Relaxed point defects in Co2Sn3Se3 (R-3)

Each is one defect in a periodic cell, named by the atoms that it adds and removes. Nearby atoms may have rearranged, and its site needn't be the most stable one. Unless it was free, the lattice is the bulk crystal's, which may come from another functional.

One interstitial Sn atom (Co16Se24Sn25, charge -2), relaxed in r2SCAN:
65
Lattice="6.1776 -3.5666 10.0518 -6.1776 -3.5666 10.0518 0 -7.1333 -10.0518" pbc="T T T"
Co -0.114 -7.167 -6.228
Sn 1.071 -8.849 -4.858
Sn 1.031 -5.408 -4.926
Sn -2.07 -7.202 -4.808
Se 3.101 -7.792 -3.399
Se -0.922 -4.174 -3.422
Se 2.124 -4.854 -1.556
Se 0.997 -10.124 -1.52
Se -3.008 -6.446 -1.536
Co -3.059 -8.828 -1.361
Co 0.084 -3.599 -1.37
Co 3.111 -8.975 -1.34
Sn -0.995 -5.41 -0.06
Sn -0.941 -8.916 -0.05
Sn 2.096 -7.112 -0.035
Se -6.084 -10.677 0.08
Sn 3.356 -10.148 0.891
Sn -4.036 -8.307 0.931
Sn 0.993 -2.89 0.886
Co 0.054 -7.132 1.411
Sn -4.398 -10.724 2.279
Se 1.197 -8.877 2.566
Se -1.99 -7.208 2.612
Se 0.972 -5.272 2.59
Se -0.963 -1.942 2.645
Se 5.009 -8.924 2.67
Se -5.174 -6.543 3.508
Co 0.051 -10.683 3.677
Co -3.069 -5.375 3.694
Co 3.094 -5.315 3.681
Sn 3.003 -7.736 4.224
Sn -0.931 -4.245 4.234
Sn -1.799 -9.263 4.341
Sn 1.006 -10.017 5.938
Sn -2.969 -6.505 5.945
Sn 2.055 -4.847 5.919
Co -3.023 -8.953 6.438
Co 3.129 -8.855 6.464
Co 0.004 -3.577 6.467
Se -2.067 -2.361 6.655
Se 1.012 -12.354 7.522
Se -4.966 -5.357 7.531
Se -1.108 -5.408 7.549
Se 4.101 -3.706 7.54
Se -0.886 -8.992 7.558
Se 2.141 -6.976 7.578
Co 0.048 -7.138 8.703
Sn -0.842 -11.609 9.345
Sn 4.258 -5.806 9.268
Sn -3.261 -4.138 9.27
Sn -1.989 -7.228 10.129
Sn 1.056 -8.872 10.179
Sn 1 -5.359 10.199
Co -2.982 -5.422 11.433
Co 0.004 -10.665 11.517
Co 3.125 -5.42 11.505
Se -2.059 -9.475 11.666
Se 3.07 -7.805 11.659
Se -0.973 -4.159 11.666
Se -3.001 -6.472 13.535
Se 2.084 -4.821 13.548
Sn -0.946 -8.927 15.019
Sn 2.057 -7.085 15.018
Sn -1.032 -5.396 15.02
Co 0.038 -7.135 16.463

One interstitial Sn atom (Co16Se24Sn25, charge -4), relaxed in r2SCAN:
65
Lattice="6.1776 -3.5666 10.0518 -6.1776 -3.5666 10.0518 0 -7.1333 -10.0518" pbc="T T T"
Co 0.011 -7.131 -6.456
Sn 0.978 -8.79 -4.829
Sn -1.919 -7.135 -4.829
Sn 0.975 -5.443 -4.834
Sn 0.004 -7.128 -2.517
Co 3.096 -8.995 -1.404
Co -3.172 -8.888 -1.393
Co 0.086 -3.517 -1.392
Sn -0.96 -8.815 -0.194
Sn 1.924 -7.126 -0.198
Sn -0.965 -5.477 -0.198
Sn 3.192 -10.084 0.849
Sn -4.176 -8.419 0.849
Sn 0.984 -2.901 0.857
Co 0 -7.131 1.437
Se -4.079 -10.582 2.497
Se 5.036 -8.953 2.488
Se 1.159 -8.879 2.532
Se -2.094 -7.249 2.523
Se 0.946 -5.261 2.539
Se -0.934 -1.861 2.481
Co 0.055 -10.699 3.629
Co -3.112 -5.369 3.617
Co 3.074 -5.324 3.634
Sn -1.991 -9.413 4.167
Sn 2.999 -7.744 4.169
Sn -0.975 -4.228 4.16
Sn 1 -10.028 5.849
Sn -3.003 -6.533 5.846
Sn 2.003 -4.831 5.845
Co -2.989 -8.941 6.411
Co 3.087 -8.829 6.423
Co -0.074 -3.622 6.41
Se -2.979 -11.395 6.546
Se 5.215 -7.628 6.568
Se -2.188 -2.393 6.558
Se 0.905 -12.39 7.542
Se -0.89 -9.009 7.529
Se 2.096 -6.959 7.546
Se -1.171 -5.415 7.519
Se 4.094 -3.729 7.527
Se -5.001 -5.287 7.551
Se 2.992 -10 8.522
Se -3.975 -8.307 8.512
Se 0.971 -3.067 8.501
Co 0.014 -7.135 8.682
Sn -0.988 -11.371 9.221
Sn 4.192 -5.863 9.223
Sn -3.165 -4.163 9.222
Sn 1.036 -8.854 10.16
Sn -1.986 -7.175 10.175
Sn 0.98 -5.366 10.156
Co -0.043 -10.698 11.44
Co 3.116 -5.372 11.432
Co -3.056 -5.325 11.452
Se -2.072 -9.441 11.625
Se 3.029 -7.767 11.612
Se -0.944 -4.195 11.627
Se 0.955 -10.067 13.494
Se -3.018 -6.494 13.51
Se 2.084 -4.822 13.493
Sn 1.998 -7.088 14.947
Sn -0.971 -8.897 14.964
Sn -1.024 -5.408 14.961
Co -0.002 -7.129 16.439

One interstitial Sn atom (Co16Se24Sn25, charge -1, atomic moments summing to 0.9 μB), relaxed in r2SCAN:
65
Lattice="6.1776 -3.5666 10.0518 -6.1776 -3.5666 10.0518 0 -7.1333 -10.0518" pbc="T T T"
Co -0.116 -7.142 -6.223
Sn 1.03 -5.389 -4.911
Sn 1.055 -8.829 -4.834
Sn -2.08 -7.211 -4.805
Se 3.102 -7.791 -3.402
Se -0.925 -4.167 -3.415
Se 2.124 -4.856 -1.553
Se 1.001 -10.128 -1.524
Se -3.005 -6.45 -1.53
Co -3.048 -8.843 -1.371
Co 0.087 -3.594 -1.367
Co 3.107 -8.975 -1.347
Sn -0.932 -8.919 -0.059
Sn -0.998 -5.412 -0.057
Sn 2.086 -7.121 -0.038
Se -6.07 -10.654 0.088
Sn 3.361 -10.145 0.886
Sn -4.079 -8.296 0.856
Sn 1.007 -2.918 0.888
Co 0.047 -7.138 1.413
Se -3.097 -4.236 1.609
Sn -4.437 -10.779 2.282
Se 1.2 -8.875 2.567
Se -2.004 -7.235 2.607
Se 0.971 -5.273 2.585
Se -0.956 -1.929 2.646
Se 4.992 -8.921 2.678
Se -5.177 -6.539 3.515
Co 0.061 -10.685 3.676
Co -3.07 -5.387 3.688
Co 3.093 -5.303 3.681
Sn 2.995 -7.728 4.229
Sn -0.93 -4.252 4.232
Sn -1.782 -9.264 4.357
Sn 1.008 -10.022 5.94
Sn -2.966 -6.506 5.944
Sn 2.052 -4.845 5.918
Co -3.017 -8.954 6.447
Co 3.125 -8.853 6.473
Co 0.003 -3.576 6.466
Se -2.066 -2.366 6.649
Se 1.012 -12.355 7.52
Se -4.966 -5.358 7.532
Se -1.103 -5.405 7.549
Se 4.104 -3.709 7.542
Se -0.885 -8.995 7.566
Se 2.133 -6.979 7.583
Co 0.046 -7.135 8.709
Sn -3.244 -4.149 9.249
Sn -0.855 -11.588 9.327
Sn 4.259 -5.808 9.268
Sn -2.008 -7.247 10.125
Sn 1.058 -8.855 10.192
Sn 1.01 -5.352 10.197
Co -2.966 -5.405 11.431
Co 0.002 -10.673 11.526
Co 3.14 -5.417 11.507
Se -2.062 -9.475 11.67
Se -0.952 -4.149 11.664
Se -2.99 -6.463 13.53
Se 2.093 -4.822 13.548
Sn -0.948 -8.923 15.024
Sn 2.055 -7.092 15.013
Sn -1.023 -5.396 15.023
Co 0.04 -7.136 16.467

One interstitial Sn atom (Co16Se24Sn25, charge -3, atomic moments summing to 0.8 μB), loosely relaxed in r2SCAN:
65
Lattice="6.1776 -3.5666 10.0518 -6.1776 -3.5666 10.0518 0 -7.1333 -10.0518" pbc="T T T"
Co -0.1 -7.159 -6.227
Sn 1.027 -5.398 -4.893
Sn 1.07 -8.841 -4.849
Sn -2.07 -7.199 -4.813
Se 3.102 -7.787 -3.398
Se -0.935 -4.166 -3.411
Se 0.995 -10.121 -1.52
Se -3.014 -6.447 -1.536
Se 2.125 -4.849 -1.535
Co -3.067 -8.828 -1.364
Co 0.087 -3.587 -1.359
Co 3.107 -8.973 -1.343
Sn -0.997 -5.403 -0.054
Sn -0.952 -8.914 -0.048
Sn 2.092 -7.115 -0.035
Se -6.107 -10.679 0.09
Sn 3.372 -10.146 0.887
Sn -4.082 -8.351 0.92
Sn 0.995 -2.85 0.889
Co 0.052 -7.131 1.409
Se -3.1 -4.237 1.604
Sn -4.245 -10.677 2.431
Se 1.191 -8.877 2.573
Se -2.002 -7.218 2.601
Se 0.973 -5.271 2.586
Se -0.946 -1.93 2.646
Se 5.019 -8.923 2.668
Se -5.173 -6.538 3.503
Co 0.062 -10.69 3.67
Co -3.063 -5.372 3.69
Co 3.095 -5.319 3.682
Sn -1.979 -9.397 4.218
Sn 3.003 -7.741 4.219
Sn -0.926 -4.245 4.229
Sn 0.97 -9.985 5.911
Sn -2.932 -6.532 5.921
Sn 2.054 -4.853 5.92
Co -3.013 -8.953 6.458
Co 3.114 -8.86 6.461
Co 0.006 -3.575 6.463
Se -2.069 -2.361 6.652
Se 1.008 -12.343 7.508
Se -4.956 -5.359 7.522
Se 4.095 -3.704 7.528
Se -0.89 -8.999 7.567
Se 2.135 -6.978 7.575
Se -1.108 -5.406 7.551
Co 0.048 -7.136 8.708
Sn -0.842 -11.606 9.331
Sn 4.284 -5.775 9.275
Sn -3.3 -4.124 9.296
Sn -1.987 -7.22 10.134
Sn 1.058 -8.876 10.175
Sn 1.019 -5.365 10.192
Co -2.978 -5.413 11.443
Co -0.005 -10.662 11.512
Co 3.14 -5.418 11.506
Se -0.947 -4.173 11.649
Se -2.064 -9.475 11.667
Se -2.993 -6.481 13.54
Se 2.096 -4.826 13.545
Sn -0.944 -8.928 15.017
Sn 2.062 -7.089 15.018
Sn -1.014 -5.395 15.011
Co 0.038 -7.138 16.458

One interstitial Se atom (Co16Se25Sn24, charge +2, atomic moments summing to 2 μB), loosely relaxed in r2SCAN:
65
Lattice="6.1776 -3.5666 10.0518 -6.1776 -3.5666 10.0518 0 -7.1333 -10.0518" pbc="T T T"
Co 0.009 -7.135 -6.396
Sn 1.049 -8.915 -4.976
Sn 0.985 -5.296 -5.011
Sn -2.01 -7.199 -4.902
Se -2.092 -9.48 -3.417
Se -0.951 -4.164 -3.42
Sn 0.824 -6.898 -2.201
Se -3.038 -6.491 -1.528
Co -3.122 -8.898 -1.355
Co 0.061 -3.576 -1.355
Co 2.973 -8.929 -1.281
Sn -1.01 -8.999 -0.024
Sn -1.076 -5.388 0.01
Se 2.075 -7.232 0.107
Sn -4.149 -8.425 0.885
Sn 0.989 -2.915 0.908
Sn 3.154 -10.1 0.96
Co 0.074 -7.222 1.376
Se -4.073 -10.576 2.53
Se 5.037 -8.952 2.514
Se -2.046 -7.281 2.536
Se -0.925 -1.883 2.524
Se 1.154 -8.941 2.63
Se 0.988 -5.292 2.552
Se -5.163 -6.548 3.497
Co 0.048 -10.717 3.697
Co -3.068 -5.409 3.674
Co 3.116 -5.319 3.671
Sn -2.016 -9.445 4.207
Sn 3.012 -7.758 4.207
Sn -0.926 -4.274 4.186
Sn 0.98 -10.049 5.939
Sn -2.978 -6.526 5.934
Sn 2.046 -4.859 5.931
Co -0.029 -3.597 6.439
Co -3.104 -8.979 6.479
Co 3.124 -8.894 6.456
Se -3.056 -11.401 6.588
Se -1.135 -5.414 7.545
Se 0.925 -12.399 7.619
Se -0.938 -9.011 7.576
Se 2.113 -7.017 7.57
Se -5.033 -5.289 7.587
Se 4.09 -3.683 7.612
Se -3.993 -8.157 8.497
Se 0.932 -3.036 8.507
Co 0.023 -7.138 8.712
Sn -0.99 -11.336 9.246
Sn 4.168 -5.856 9.236
Sn -3.188 -4.194 9.229
Sn 1.096 -8.883 10.148
Sn -1.925 -7.14 10.248
Sn 0.997 -5.383 10.198
Co -0.019 -10.684 11.499
Co 3.132 -5.412 11.483
Co -3.055 -5.317 11.482
Se 3.061 -7.798 11.669
Se -0.943 -4.176 11.684
Se -1.827 -9.28 11.832
Se 2.104 -4.839 13.549
Se -3.04 -6.475 13.55
Sn 2.064 -7.101 15.044
Sn -0.962 -5.474 14.953
Sn -0.945 -8.937 15.067
Co 0.003 -7.129 16.503

One interstitial Se atom (Co16Se25Sn24, charge +4), relaxed in r2SCAN:
65
Lattice="6.1776 -3.5666 10.0518 -6.1776 -3.5666 10.0518 0 -7.1333 -10.0518" pbc="T T T"
Co 0.01 -7.141 -6.404
Sn 1.057 -8.924 -4.988
Sn 0.987 -5.291 -5.04
Sn -2.027 -7.215 -4.92
Se -2.088 -9.481 -3.411
Se -0.949 -4.178 -3.42
Sn 0.687 -6.867 -2.296
Se 0.942 -10.145 -1.536
Se -3.038 -6.494 -1.518
Co 0.09 -3.617 -1.352
Co -3.117 -8.894 -1.349
Co 2.968 -8.854 -1.267
Sn -1.001 -9.001 -0.009
Sn -1.111 -5.371 0.038
Se 2.089 -7.184 0.076
Sn -4.166 -8.431 0.883
Sn 0.999 -2.914 0.92
Sn 3.163 -10.104 0.961
Co 0.127 -7.189 1.371
Se -4.068 -10.578 2.535
Se 5.038 -8.969 2.522
Se -2.025 -7.277 2.528
Se -0.923 -1.888 2.523
Se 1.177 -8.934 2.622
Se 0.987 -5.281 2.579
Se -5.173 -6.544 3.481
Co 3.116 -5.333 3.644
Co 0.057 -10.709 3.693
Co -3.072 -5.417 3.673
Sn -2.016 -9.45 4.208
Sn 3.016 -7.769 4.223
Sn -0.938 -4.264 4.203
Sn 0.986 -10.043 5.941
Sn -2.976 -6.521 5.942
Sn 2.045 -4.86 5.931
Co -0.024 -3.583 6.449
Co -3.127 -8.99 6.51
Co 3.134 -8.897 6.469
Se -3.065 -11.388 6.6
Se 0.944 -12.411 7.609
Se -0.933 -9.004 7.576
Se 2.122 -7.016 7.573
Se -1.129 -5.411 7.55
Se -5.021 -5.312 7.598
Se 4.088 -3.654 7.624
Se -4.014 -8.241 8.511
Co 0.027 -7.136 8.711
Sn -0.95 -11.328 9.205
Sn 4.18 -5.858 9.227
Sn -3.181 -4.193 9.237
Sn 1.088 -8.879 10.152
Sn 1.003 -5.372 10.193
Sn -1.909 -7.124 10.254
Co -0.063 -10.683 11.502
Co 3.142 -5.417 11.479
Co -3.041 -5.316 11.493
Se 3.054 -7.794 11.677
Se -0.934 -4.166 11.684
Se -1.907 -9.366 11.805
Se -3.02 -6.49 13.543
Se 2.104 -4.844 13.543
Sn 2.063 -7.104 15.048
Sn -0.952 -5.474 14.959
Sn -0.951 -8.939 15.074
Co 0.002 -7.139 16.52

One interstitial Se atom (Co16Se25Sn24, charge +3, atomic moments summing to 1 μB), loosely relaxed in r2SCAN:
65
Lattice="6.1776 -3.5666 10.0518 -6.1776 -3.5666 10.0518 0 -7.1333 -10.0518" pbc="T T T"
Co 0.009 -7.137 -6.403
Sn 1.052 -8.926 -4.992
Sn 0.983 -5.29 -5.028
Sn -2.018 -7.205 -4.915
Se -2.093 -9.485 -3.417
Se -0.951 -4.176 -3.421
Sn 0.687 -6.919 -2.292
Se -3.042 -6.495 -1.531
Co -3.121 -8.9 -1.354
Co 2.962 -8.877 -1.294
Co 0.084 -3.618 -1.347
Sn -1.01 -9.004 -0.018
Sn -1.118 -5.376 0.03
Se 2.055 -7.186 0.053
Sn -4.15 -8.429 0.885
Sn 1.004 -2.926 0.92
Sn 3.16 -10.091 0.951
Co 0.085 -7.198 1.35
Se -4.068 -10.576 2.535
Se 5.04 -8.951 2.513
Se -2.036 -7.28 2.532
Se -0.919 -1.885 2.519
Se 1.17 -8.922 2.612
Se 1 -5.288 2.556
Se -5.158 -6.55 3.502
Co 0.056 -10.707 3.692
Co -3.066 -5.415 3.681
Co 3.122 -5.315 3.672
Sn -2.017 -9.447 4.21
Sn 3.019 -7.755 4.209
Sn -0.924 -4.276 4.184
Sn 0.978 -10.044 5.942
Sn -2.979 -6.528 5.944
Sn 2.043 -4.86 5.932
Co -0.033 -3.597 6.438
Co -3.13 -8.994 6.513
Co 3.126 -8.894 6.456
Se -3.069 -11.396 6.59
Se -1.132 -5.417 7.547
Se 0.927 -12.402 7.624
Se -0.937 -9.004 7.584
Se 2.12 -7.016 7.571
Se -5.021 -5.318 7.603
Se 4.087 -3.661 7.621
Se -4.025 -8.272 8.529
Se 0.929 -3.02 8.501
Co 0.029 -7.135 8.715
Sn -0.982 -11.322 9.246
Sn 4.181 -5.859 9.232
Sn -3.182 -4.197 9.236
Sn 1.097 -8.882 10.149
Sn 1.006 -5.37 10.19
Sn -1.891 -7.131 10.278
Co -0.016 -10.683 11.507
Co 3.141 -5.407 11.479
Co -3.043 -5.315 11.491
Se 3.054 -7.79 11.681
Se -0.935 -4.17 11.682
Se -1.819 -9.278 11.836
Se 2.105 -4.838 13.544
Se -3.025 -6.475 13.555
Sn -0.951 -5.47 14.962
Sn -0.943 -8.937 15.074
Sn 2.069 -7.102 15.052
Co 0.005 -7.136 16.52

One interstitial Se atom (Co16Se25Sn24, charge +1, atomic moments summing to 1 μB), loosely relaxed in r2SCAN:
65
Lattice="6.1776 -3.5666 10.0518 -6.1776 -3.5666 10.0518 0 -7.1333 -10.0518" pbc="T T T"
Co 0.004 -7.128 -6.397
Sn 1.043 -8.912 -4.979
Sn 0.982 -5.305 -4.992
Sn -2.012 -7.187 -4.908
Se -2.101 -9.478 -3.429
Se -0.948 -4.167 -3.422
Sn 0.826 -6.974 -2.149
Se -3.042 -6.494 -1.536
Co -3.128 -8.907 -1.364
Co 0.053 -3.574 -1.354
Co 2.971 -8.936 -1.3
Sn -1.022 -9.005 -0.028
Sn -1.079 -5.389 0.001
Se 2.102 -7.243 0.138
Sn -4.148 -8.434 0.878
Sn 0.998 -2.923 0.903
Sn 3.154 -10.093 0.953
Co 0.06 -7.225 1.359
Se -4.074 -10.574 2.535
Se 5.032 -8.929 2.505
Se -2.043 -7.281 2.53
Se 1.005 -5.292 2.53
Se -0.924 -1.878 2.515
Se 1.148 -8.939 2.627
Se -5.151 -6.565 3.503
Co 0.044 -10.719 3.698
Co -3.061 -5.41 3.674
Co 3.089 -5.308 3.711
Sn -2.014 -9.442 4.209
Sn 3.009 -7.739 4.197
Sn -0.915 -4.281 4.174
Sn 0.976 -10.049 5.94
Sn -2.982 -6.532 5.931
Sn 2.028 -4.865 5.929
Co 3.121 -8.892 6.449
Co -0.039 -3.599 6.434
Co -3.099 -8.978 6.476
Se -3.057 -11.401 6.579
Se -1.137 -5.415 7.538
Se 0.909 -12.399 7.622
Se -0.94 -9.012 7.582
Se 2.112 -7.016 7.57
Se -5.033 -5.298 7.582
Se 4.088 -3.688 7.603
Se -4.011 -8.197 8.51
Se 0.922 -3.036 8.498
Co 0.023 -7.138 8.707
Sn 4.168 -5.853 9.232
Sn -3.194 -4.201 9.227
Sn -1.007 -11.326 9.278
Sn 1.093 -8.886 10.151
Sn 0.994 -5.392 10.199
Sn -1.902 -7.14 10.277
Co 0.017 -10.701 11.49
Co 3.129 -5.408 11.479
Co -3.059 -5.309 11.484
Se 3.059 -7.795 11.67
Se -0.946 -4.177 11.684
Se -1.703 -9.139 11.887
Se 2.102 -4.837 13.545
Se -3.058 -6.471 13.561
Sn -0.965 -5.478 14.946
Sn -0.949 -8.93 15.042
Sn 2.064 -7.104 15.038
Co 0.005 -7.131 16.493

Co in place of one Sn atom (Co17Se24Sn23, charge +1, atomic moments summing to 4 μB), loosely relaxed in r2SCAN:
64
Lattice="6.1776 -3.5666 10.0518 -6.1776 -3.5666 10.0518 0 -7.1333 -10.0518" pbc="T T T"
Co -0.009 -7.155 -6.419
Sn -2.024 -7.173 -4.928
Sn 0.959 -5.38 -4.917
Se 2.808 -7.842 -3.524
Se -2.126 -9.417 -3.446
Se -0.971 -4.156 -3.449
Se -3.058 -6.473 -1.556
Se 2.088 -4.811 -1.581
Se 0.972 -10.107 -1.504
Co -3.129 -8.877 -1.376
Co 3.043 -8.946 -1.407
Co 0.033 -3.564 -1.396
Sn -0.989 -8.915 -0.066
Sn 2.032 -7.062 -0.08
Sn -1.055 -5.402 -0.086
Sn 0.978 -2.904 0.839
Sn 3.185 -10.084 0.869
Sn -4.151 -8.422 0.893
Co -0.001 -7.134 1.385
Se 1.149 -8.883 2.535
Se 5.017 -8.944 2.508
Se -2.082 -7.259 2.534
Se 0.948 -5.271 2.527
Se -0.922 -1.852 2.475
Se -4.061 -10.62 2.564
Co 0.034 -10.705 3.637
Co 3.069 -5.34 3.627
Co -3.077 -5.369 3.652
Sn -0.928 -4.132 4.125
Sn -2.017 -9.433 4.19
Sn 2.97 -7.744 4.184
Co 1.361 -1.9 4.976
Sn 0.958 -10.04 5.887
Sn -2.989 -6.531 5.886
Sn 2.072 -4.753 5.853
Co -3.083 -8.966 6.412
Co 3.088 -8.874 6.42
Co 0.031 -3.346 6.38
Se 0.931 -12.396 7.546
Se -0.961 -9.023 7.518
Se 2.066 -6.974 7.51
Se -1.162 -5.413 7.515
Se -5.031 -5.316 7.546
Se 4.088 -3.68 7.551
Co -0.006 -7.142 8.678
Sn -0.98 -11.355 9.177
Sn 4.137 -5.863 9.177
Sn -3.197 -4.176 9.189
Sn 1.057 -8.874 10.135
Sn -2.034 -7.194 10.127
Sn 0.971 -5.384 10.165
Co -0.032 -10.711 11.44
Co 3.123 -5.382 11.436
Co -3.067 -5.328 11.425
Se -2.082 -9.461 11.622
Se 3.057 -7.789 11.616
Se -0.96 -4.167 11.628
Se 0.979 -10.113 13.498
Se -3.052 -6.507 13.496
Se 2.091 -4.813 13.506
Sn -0.966 -8.94 14.974
Sn 2.019 -7.084 14.981
Sn -1.07 -5.418 14.956
Co -0.016 -7.134 16.452

Co in place of one Sn atom (Co17Se24Sn23, charge -1, atomic moments summing to 4 μB), loosely relaxed in r2SCAN:
64
Lattice="6.1776 -3.5666 10.0518 -6.1776 -3.5666 10.0518 0 -7.1333 -10.0518" pbc="T T T"
Co 0.027 -7.196 -6.371
Sn -1.968 -7.2 -4.893
Sn 0.97 -5.443 -4.891
Se 2.88 -7.869 -3.574
Se -0.962 -4.164 -3.454
Se -2.126 -9.443 -3.435
Se -3.053 -6.479 -1.562
Se 2.091 -4.821 -1.588
Se 0.963 -10.105 -1.541
Co 3.053 -8.959 -1.404
Co -3.138 -8.887 -1.366
Co 0.034 -3.567 -1.394
Sn -0.99 -8.923 -0.083
Sn 2.021 -7.089 -0.111
Sn -1.047 -5.407 -0.094
Sn 0.979 -2.91 0.845
Sn 3.202 -10.085 0.854
Sn -4.169 -8.43 0.884
Co 0.001 -7.142 1.366
Se -4.074 -10.61 2.542
Se 5.021 -8.951 2.477
Se 1.154 -8.887 2.528
Se -2.085 -7.264 2.526
Se 0.947 -5.277 2.524
Se -0.91 -1.872 2.493
Se 3.098 -2.922 3.46
Co 0.036 -10.71 3.636
Co -3.077 -5.367 3.644
Co 3.072 -5.345 3.624
Sn -0.928 -4.141 4.148
Sn -2.022 -9.439 4.176
Sn 2.999 -7.757 4.168
Co 1.148 -1.837 4.929
Sn 2.05 -4.736 5.835
Sn 0.979 -10.05 5.872
Sn -2.989 -6.536 5.872
Co -3.067 -8.963 6.402
Co 3.105 -8.889 6.41
Co 0 -3.43 6.398
Se -0.948 -9.027 7.506
Se 2.078 -6.975 7.494
Se -1.167 -5.407 7.511
Se -5.035 -5.313 7.548
Se 4.093 -3.688 7.54
Se 0.929 -12.407 7.55
Co -0.002 -7.143 8.676
Sn -0.99 -11.362 9.172
Sn 4.145 -5.862 9.172
Sn -3.198 -4.183 9.187
Sn 1.056 -8.872 10.132
Sn -2.021 -7.186 10.136
Sn 0.983 -5.369 10.142
Co -0.04 -10.702 11.423
Co 3.13 -5.384 11.427
Co -3.069 -5.322 11.416
Se -2.088 -9.455 11.609
Se 3.063 -7.792 11.61
Se -0.955 -4.172 11.624
Se 0.974 -10.117 13.491
Se 2.098 -4.817 13.5
Sn -0.964 -8.925 14.958
Sn 2.021 -7.085 14.974
Sn -1.116 -5.401 14.985
Co -0.006 -7.135 16.432

Co in place of one Sn atom (Co17Se24Sn23, charge -3, atomic moments summing to 2 μB), loosely relaxed in r2SCAN:
64
Lattice="6.1776 -3.5666 10.0518 -6.1776 -3.5666 10.0518 0 -7.1333 -10.0518" pbc="T T T"
Co -0.034 -7.132 -6.456
Sn -1.936 -7.183 -4.899
Sn 0.964 -5.524 -4.889
Se 2.914 -7.887 -3.571
Se -0.951 -4.162 -3.459
Se -2.085 -9.443 -3.445
Se 0.945 -10.108 -1.597
Se -3.052 -6.477 -1.57
Se 2.087 -4.827 -1.589
Co 3.063 -8.965 -1.394
Co -3.126 -8.888 -1.378
Co 0.032 -3.573 -1.384
Sn -0.985 -8.925 -0.091
Sn 2.019 -7.098 -0.116
Sn -1.052 -5.403 -0.09
Sn 3.2 -10.088 0.851
Sn -4.172 -8.442 0.877
Sn 0.966 -2.896 0.856
Co -0.001 -7.142 1.359
Se 1.149 -8.882 2.532
Se 5.017 -8.939 2.475
Se -2.087 -7.263 2.526
Se 0.945 -5.27 2.521
Se -0.917 -1.862 2.522
Se -4.117 -10.619 2.561
Se 3.081 -2.892 3.465
Co 0.033 -10.708 3.644
Co -3.082 -5.364 3.638
Co 3.076 -5.326 3.612
Sn -2.039 -9.451 4.173
Sn 3.001 -7.734 4.172
Sn -0.928 -4.154 4.179
Co 1.291 -1.936 5.047
Sn 2.015 -4.651 5.795
Sn 0.991 -10.042 5.865
Sn -3.002 -6.542 5.862
Co -3.069 -8.968 6.399
Co 3.11 -8.878 6.407
Co -0.071 -3.553 6.433
Se 0.94 -12.404 7.547
Se -0.944 -9.018 7.501
Se 2.092 -6.957 7.503
Se -1.16 -5.409 7.498
Se -5.038 -5.312 7.561
Se 4.099 -3.695 7.554
Co 0.001 -7.138 8.684
Sn -0.986 -11.359 9.166
Sn 4.139 -5.872 9.179
Sn -3.184 -4.189 9.178
Sn 1.064 -8.867 10.125
Sn -2.022 -7.17 10.132
Sn 0.984 -5.346 10.129
Co -0.042 -10.692 11.407
Co 3.122 -5.383 11.428
Co -3.078 -5.316 11.417
Se -2.093 -9.453 11.597
Se 3.067 -7.787 11.615
Se -0.969 -4.167 11.635
Se 0.966 -10.108 13.487
Se 2.092 -4.824 13.502
Sn -0.968 -8.916 14.955
Sn 2.034 -7.086 14.99
Sn -1.108 -5.399 14.998
Co -0.002 -7.138 16.435

Co in place of one Sn atom (Co17Se24Sn23, charge -2, atomic moments summing to 3 μB), loosely relaxed in r2SCAN:
64
Lattice="6.1776 -3.5666 10.0518 -6.1776 -3.5666 10.0518 0 -7.1333 -10.0518" pbc="T T T"
Co -0.019 -7.168 -6.41
Sn -1.961 -7.199 -4.896
Sn 0.966 -5.496 -4.885
Se 2.932 -7.862 -3.564
Se -0.957 -4.165 -3.454
Se -2.112 -9.447 -3.446
Se 0.951 -10.094 -1.601
Se -3.052 -6.479 -1.562
Se 2.09 -4.821 -1.587
Co 3.06 -8.963 -1.399
Co -3.132 -8.888 -1.372
Co 0.032 -3.567 -1.389
Sn -0.982 -8.927 -0.094
Sn 2.02 -7.095 -0.115
Sn -1.047 -5.404 -0.092
Sn 3.197 -10.087 0.85
Sn -4.169 -8.435 0.883
Sn 0.968 -2.904 0.856
Co -0.001 -7.143 1.361
Se 5.025 -8.955 2.478
Se 1.151 -8.883 2.531
Se -2.088 -7.263 2.525
Se 0.945 -5.274 2.521
Se -0.92 -1.868 2.511
Se -4.103 -10.614 2.561
Se 3.092 -2.913 3.471
Co 0.035 -10.708 3.638
Co -3.086 -5.365 3.636
Co 3.072 -5.341 3.624
Sn -2.027 -9.443 4.177
Sn 3.006 -7.753 4.168
Sn -0.933 -4.149 4.162
Co 1.287 -1.829 4.991
Sn 2.014 -4.723 5.818
Sn 0.985 -10.049 5.868
Sn -2.996 -6.532 5.865
Co -3.063 -8.954 6.401
Co 3.107 -8.889 6.412
Co -0.047 -3.499 6.395
Se -0.942 -9.019 7.506
Se 2.08 -6.972 7.496
Se -1.169 -5.399 7.514
Se 4.092 -3.691 7.542
Se 0.933 -12.408 7.55
Se -5.035 -5.313 7.556
Co -0.003 -7.137 8.681
Sn -0.987 -11.36 9.17
Sn 4.142 -5.862 9.172
Sn -3.19 -4.186 9.187
Sn 1.055 -8.869 10.132
Sn -2.023 -7.178 10.138
Sn 0.981 -5.345 10.126
Co -0.042 -10.7 11.416
Co 3.122 -5.386 11.421
Co -3.077 -5.319 11.424
Se -2.092 -9.458 11.605
Se 3.063 -7.79 11.608
Se -0.965 -4.168 11.628
Se 0.965 -10.118 13.493
Se 2.092 -4.825 13.496
Sn -0.966 -8.923 14.958
Sn 2.025 -7.087 14.981
Sn -1.102 -5.4 14.993
Co -0.003 -7.139 16.435
